Relaxed structures: P41212 TeO2(101) on R-3m KPrTe2(10-14)

2 cells of TeO2(101) on 2 of KPrTe2(10-14), with [10-1] along [1-210]; the film is strained by +3.1% and +1.8% in the plane and −2.4% along its normal. The learned potential PET-MAD placed the film on the substrate, for up to three pairs of terminations. DFT then relaxed up to 6 Å on each side of the interface, with the rest of the substrate held and the rest of the film rigid, and the same atoms of each slab alone.

The interface (14 K, 80 O, 14 Pr and 68 Te atoms), relaxed in r2SCAN+rVV10:
176
Lattice="9.2523 0 0 0 9.7197 0 0 0 56" pbc="T T F"
Te 2.319 8.751 7.309
Te 6.945 8.751 7.309
K 0.006 6.1 7.47
K 4.632 6.1 7.47
Te 2.314 3.392 7.627
Te 6.94 3.392 7.627
Pr 0.003 1.121 7.707
Pr 4.63 1.121 7.707
Te -0.001 1.257 10.834
Te 4.625 1.257 10.834
K 2.313 8.35 10.848
K 6.939 8.35 10.848
Pr 2.313 3.522 10.86
Pr 6.939 3.522 10.86
Te 4.622 5.741 10.992
Te 9.248 5.741 10.992
Te 2.313 3.548 14.114
Te 6.939 3.548 14.114
K 0 0.912 14.249
K 4.626 0.912 14.249
Pr 0 5.772 14.249
Pr 4.626 5.772 14.249
Te 2.313 7.997 14.384
Te 6.939 7.997 14.384
Te 0 5.75 17.461
Te 4.626 5.75 17.461
K 2.313 3.114 17.596
K 6.939 3.114 17.596
Pr 2.313 7.974 17.596
Pr 6.939 7.974 17.596
Te 0 0.479 17.731
Te 4.626 0.479 17.731
Te 2.313 7.951 20.808
Te 6.939 7.951 20.808
Pr 0 0.456 20.943
Pr 4.626 0.456 20.943
K 0 5.316 20.943
K 4.626 5.316 20.943
Te 2.313 2.681 21.078
Te 6.939 2.681 21.078
Te 4.628 0.47 24.145
Te 9.251 0.481 24.182
Pr 2.304 2.706 24.269
Pr 6.944 2.698 24.306
K 2.282 7.558 24.288
K 6.972 7.552 24.318
Te 4.637 4.942 24.353
Te -0.001 4.894 24.464
Te 2.382 2.736 27.489
Pr 4.485 5.086 27.523
K 4.47 0.075 27.553
Te 6.851 2.713 27.572
K 0.101 0.128 27.756
Pr 0.083 4.87 27.768
Te 7.016 7.106 27.824
Te 2.238 7.2 27.793
O 4.838 5.548 29.911
O 0.083 4.44 30.07
O 4.808 0.924 30.184
Te 6.606 0.298 30.256
Te 6.629 5.067 30.255
O 8.961 9.297 30.273
O 2.201 0.808 30.751
Te 3.361 2.276 31.01
O 2.407 5.585 30.982
Te 3.327 7.207 31.04
O 7.356 1.546 31.433
O 7.321 6.314 31.502
O 6.047 8.749 31.645
O 5.86 3.879 31.718
Te 0.711 4.758 31.797
Te 0.633 9.662 31.814
O 1.835 8.136 31.969
O 1.821 3.243 32.068
O 4.079 1.925 32.73
O 4.161 6.849 32.724
O 8.557 3.446 32.756
O 8.648 8.238 32.868
Te 6.82 2.812 32.987
Te 6.883 7.639 32.99
Te 3.772 0.366 34.131
Te 3.779 5.246 34.106
O 6.522 4.505 34.22
O 6.537 9.364 34.215
O 1.992 5.797 34.306
O 1.985 0.913 34.355
O 8.578 1.345 34.804
O 8.577 6.201 34.812
Te 0.78 2.526 35.081
Te 0.769 7.398 35.085
O 4.72 1.477 35.334
O 4.72 6.337 35.334
O 3.311 3.877 35.666
O 3.311 8.736 35.666
Te 7.23 0.117 35.904
Te 7.23 4.977 35.904
O 8.671 3.782 36.154
O 8.671 8.642 36.154
O 6.026 3.384 36.733
O 6.026 8.244 36.733
O 1.373 2.091 36.817
O 1.373 6.95 36.817
Te 4.239 2.78 36.899
Te 4.239 7.64 36.899
Te 1.113 0.381 38.078
Te 1.113 5.241 38.078
O 3.933 4.446 38.176
O 3.933 9.306 38.176
O 8.551 0.86 38.322
O 8.551 5.72 38.322
O 5.945 1.355 38.791
O 5.945 6.215 38.791
Te 7.403 2.554 39.04
Te 7.403 7.414 39.04
O 2.101 1.477 39.279
O 2.101 6.337 39.279
O 0.692 3.877 39.612
O 0.692 8.736 39.612
Te 4.611 0.117 39.849
Te 4.611 4.977 39.849
O 6.051 3.782 40.099
O 6.051 8.642 40.099
O 3.407 3.384 40.679
O 3.407 8.244 40.679
O 8.006 2.091 40.763
Te 1.62 2.78 40.845
O 8.006 6.95 40.763
Te 1.62 7.64 40.845
Te 7.746 0.381 42.023
Te 7.746 5.241 42.023
O 1.314 4.446 42.122
O 1.314 9.306 42.122
O 5.932 0.86 42.267
O 5.932 5.72 42.267
O 3.326 1.355 42.737
O 3.326 6.215 42.737
Te 4.784 2.554 42.985
Te 4.784 7.414 42.985
O 8.734 1.477 43.225
O 8.734 6.337 43.225
O 7.325 3.877 43.557
O 7.325 8.736 43.557
Te 1.991 0.117 43.795
Te 1.991 4.977 43.795
O 3.467 3.789 44.062
O 3.467 8.649 44.062
O 0.806 3.331 44.589
O 0.806 8.191 44.589
O 5.5 2.094 44.686
O 5.5 6.953 44.686
Te 8.269 2.809 44.803
Te 8.269 7.669 44.803
Te 5.096 0.4 45.905
O 3.35 1.045 45.894
Te 5.096 5.26 45.905
O 3.35 5.905 45.894
O 7.917 4.452 46.149
O 7.917 9.312 46.149
O 1.008 0.734 46.972
O 1.008 5.594 46.972
Te 2.057 2.319 47.089
Te 2.057 7.179 47.089
O 5.911 1.533 47.268
O 5.911 6.393 47.268
O 4.426 4.013 47.441
O 4.426 8.873 47.441
Te 8.595 4.69 47.913
Te 8.595 9.55 47.913
O 0.373 3.12 48.124
O 0.373 7.98 48.124
O 3.135 1.951 48.575
Te 5.23 2.772 48.623
O 3.135 6.811 48.575
Te 5.23 7.632 48.623
O 6.951 3.64 48.668
O 6.951 8.5 48.668

The strained slab of P41212 TeO2(101) alone (80 O and 40 Te atoms), relaxed in r2SCAN+rVV10:
120
Lattice="9.2523 0 0 0 9.7197 0 0 0 32" pbc="T T F"
Te 6.789 0.344 6.833
O 5.066 1.192 6.79
Te 6.789 5.204 6.833
O 5.065 6.051 6.79
O 8.889 4.402 6.865
O 8.89 9.261 6.866
O 2.413 0.634 7.339
O 2.413 5.493 7.339
Te 3.419 2.218 7.531
Te 3.418 7.077 7.532
O 7.571 1.596 7.997
O 7.572 6.455 7.997
O 6.116 3.959 8.166
O 6.117 8.819 8.166
O 1.718 3.11 8.435
Te 0.716 4.712 8.355
O 1.718 7.969 8.436
Te 0.717 9.571 8.355
O 4.081 2.021 9.293
O 4.081 6.881 9.293
Te 6.908 2.825 9.532
Te 6.908 7.684 9.532
O 8.637 3.494 9.551
O 8.638 8.354 9.55
Te 3.752 0.39 10.678
Te 3.752 5.25 10.678
O 6.478 4.494 10.774
O 6.478 9.354 10.774
O 1.968 0.925 10.91
O 1.968 5.785 10.91
O 8.543 1.363 11.349
O 8.543 6.223 11.349
Te 0.757 2.544 11.629
Te 0.757 7.404 11.629
O 4.704 1.488 11.881
O 4.704 6.348 11.881
O 3.295 3.888 12.213
O 3.295 8.748 12.213
Te 7.213 0.128 12.451
Te 7.213 4.988 12.451
O 8.654 3.793 12.701
O 8.654 8.653 12.701
O 6.009 3.395 13.281
O 6.009 8.255 13.281
O 1.357 2.102 13.364
Te 4.222 2.791 13.447
O 1.357 6.962 13.364
Te 4.222 7.651 13.447
Te 1.096 0.392 14.625
Te 1.096 5.252 14.625
O 3.917 4.457 14.724
O 3.917 9.317 14.724
O 8.534 0.871 14.869
O 8.534 5.731 14.869
O 5.928 1.366 15.339
O 5.928 6.226 15.339
Te 7.387 2.565 15.587
Te 7.387 7.425 15.587
O 2.084 1.488 15.827
O 2.084 6.348 15.827
O 0.675 3.888 16.159
O 0.675 8.748 16.159
Te 4.594 0.128 16.397
Te 4.594 4.988 16.397
O 6.035 3.793 16.647
O 6.035 8.653 16.647
O 3.39 3.395 17.226
O 3.39 8.255 17.226
O 7.99 2.102 17.31
O 7.99 6.962 17.31
Te 1.603 2.791 17.392
Te 1.603 7.651 17.392
Te 7.729 0.392 18.57
Te 7.729 5.252 18.57
O 1.297 4.457 18.669
O 1.297 9.317 18.669
O 5.915 0.871 18.814
O 5.915 5.731 18.814
O 3.309 1.366 19.284
O 3.309 6.226 19.284
Te 4.767 2.565 19.533
Te 4.767 7.425 19.533
O 8.717 1.488 19.772
O 8.717 6.348 19.772
O 7.308 3.888 20.104
O 7.308 8.748 20.104
Te 1.975 0.128 20.342
Te 1.975 4.988 20.342
O 3.45 3.8 20.609
O 3.45 8.66 20.609
O 0.79 3.342 21.137
O 0.79 8.202 21.137
O 5.483 2.105 21.234
O 5.483 6.965 21.234
Te 8.252 2.821 21.351
Te 8.252 7.68 21.351
O 3.334 1.056 22.441
O 3.334 5.916 22.441
Te 5.079 0.411 22.452
Te 5.079 5.271 22.452
O 7.9 4.463 22.697
O 7.9 9.323 22.697
O 0.991 0.745 23.519
O 0.991 5.605 23.519
Te 2.041 2.33 23.637
Te 2.041 7.19 23.637
O 5.894 1.544 23.815
O 5.894 6.404 23.815
O 4.409 4.024 23.988
O 4.409 8.884 23.988
Te 8.579 4.701 24.461
Te 8.579 9.561 24.461
O 0.357 3.132 24.671
O 0.357 7.992 24.671
O 3.119 1.962 25.123
O 3.119 6.822 25.123
Te 5.213 2.783 25.171
O 6.934 3.651 25.215
Te 5.213 7.643 25.171
O 6.934 8.511 25.215
